Relaxed surfaces of Al2SbAs (P-4m2)

Miller indices refer to the conventional cell with roughly a = 4.2 Å, c = 5.9 Å. A slab's termination, or an adsorbate's site, needn't be the most stable one. Unless it was free, the lattice is the bulk crystal's, which may come from another functional.

A (100) slab (8 Al, 4 As and 4 Sb atoms), relaxed in r2SCAN with the first 8 atoms held:
16
Lattice="4.1902 0 0 0 5.9332 0 0 0 28.9458" pbc="T T F"
Sb 0 0 11.33
Al 2.095 1.596 11.33
As 2.095 2.967 13.425
Al 0 4.338 13.425
Sb 0 0 15.52
Al 2.095 1.596 15.52
As 2.095 2.967 17.616
Al 0 4.338 17.616
Sb 0 5.797 6.826
Al 2.095 1.127 7.749
Al 0 4.406 9.12
As 2.095 3.018 9.292
Sb 0 0.025 19.736
Al 2.095 1.623 19.728
Al 0 3.925 21.373
As 2.095 2.773 21.908

A (112) slab (14 Al, 7 As and 7 Sb atoms), relaxed in r2SCAN:
28
Lattice="5.9259 0 0 0 8.3856 0 0 0 27.0171" pbc="T T F"
Sb 0.126 4.259 6.861
As 0.054 8.296 7.145
Al 4.929 2.024 7.7
Al 4.702 6.328 7.774
Al 1.408 8.287 9.206
Sb 2.858 2.117 9.296
Al 1.33 4.287 9.259
As 2.855 6.265 9.371
Sb 5.866 0.018 11.419
As 5.848 4.186 11.365
Al 4.381 6.213 11.366
Al 4.344 2.183 11.495
Al 1.388 4.119 13.397
As 2.872 2.109 13.509
Sb 2.866 6.302 13.509
Al 1.388 0.1 13.62
Al 4.344 2.036 15.522
Sb 5.866 4.2 15.598
As 5.848 0.033 15.652
Al 4.381 6.392 15.651
As 2.855 6.34 17.646
Sb 2.858 2.102 17.721
Al 1.408 4.317 17.811
Al 1.33 8.318 17.758
Al 4.702 6.276 19.243
Al 4.929 2.195 19.317
As 0.054 4.308 19.872
Sb 0.126 8.345 20.156

A (113) slab (28 Al, 14 As and 14 Sb atoms), relaxed in r2SCAN:
56
Lattice="5.9259 0 0 0 21.3742 0 0 0 25.7946" pbc="T T F"
Sb 5.25 20.848 7.355
As 3.291 14.589 7.745
As 5.824 3.927 7.843
Al 4.533 1.899 8.271
Sb 5.818 8.435 8.437
Al 2.359 12.416 8.574
Al 2.293 16.593 8.616
Al 4.786 6.001 8.738
Sb 3.181 19.207 8.719
Al 4.131 10.459 9.245
Al 1.205 20.958 9.338
As 0.081 12.223 9.555
As 2.654 1.585 9.764
Al 4.704 14.317 9.755
Al 1.267 3.653 9.885
Sb 0.167 16.587 10.242
Sb 2.714 5.826 10.345
Al 1.147 7.982 10.789
Al 4.512 18.647 10.975
As 2.79 9.812 11.289
As 5.925 20.586 11.457
Al 1.4 11.826 11.624
Al 4.322 1.166 11.66
Sb 3.036 13.972 11.885
Sb 5.753 3.338 12.071
Al 4.216 5.482 12.547
Al 1.565 16.089 12.453
As 5.758 7.405 12.897
As 3.018 18.092 12.897
Al 4.216 9.329 13.247
Al 1.565 20.096 13.342
Sb 5.753 11.473 13.724
Sb 3.036 0.839 13.91
Al 4.322 13.645 14.134
Al 1.4 2.985 14.171
As 5.925 15.599 14.338
As 2.79 4.999 14.505
Al 4.512 17.538 14.82
Al 1.147 6.828 15.005
Sb 2.714 8.984 15.45
Sb 0.167 19.598 15.552
Al 1.267 11.158 15.91
Al 4.704 0.493 16.04
As 2.654 13.225 16.03
As 0.081 2.588 16.24
Al 4.131 4.351 16.55
Al 1.205 15.227 16.457
Al 4.786 8.81 17.057
Sb 3.181 16.977 17.075
Al 2.359 2.395 17.22
Al 2.293 19.592 17.179
Sb 5.818 6.375 17.358
Al 4.533 12.912 17.523
As 3.291 0.222 18.049
As 5.824 10.884 17.952
Sb 5.25 15.337 18.44

A (110) slab (10 Al, 5 As and 5 Sb atoms), relaxed in r2SCAN:
20
Lattice="5.9259 0 0 0 5.9332 0 0 0 29.0947" pbc="T T F"
Sb 2.73 0.225 8.346
As 0.142 2.825 8.697
Al 4.691 4.679 8.887
Al 4.327 1.622 10.06
Al 1.585 4.334 10.079
Sb 5.889 5.914 11.533
As 2.96 2.97 11.649
Al 1.431 1.616 13.05
Al 4.431 4.34 13.086
Sb 2.905 0 14.547
As 5.898 2.967 14.547
Al 4.431 1.594 16.008
Al 1.431 4.317 16.045
As 2.96 2.963 17.445
Sb 5.889 0.019 17.562
Al 1.585 1.599 19.015
Al 4.327 4.312 19.034
Al 4.691 1.254 20.208
As 0.142 3.108 20.398
Sb 2.73 5.709 20.748
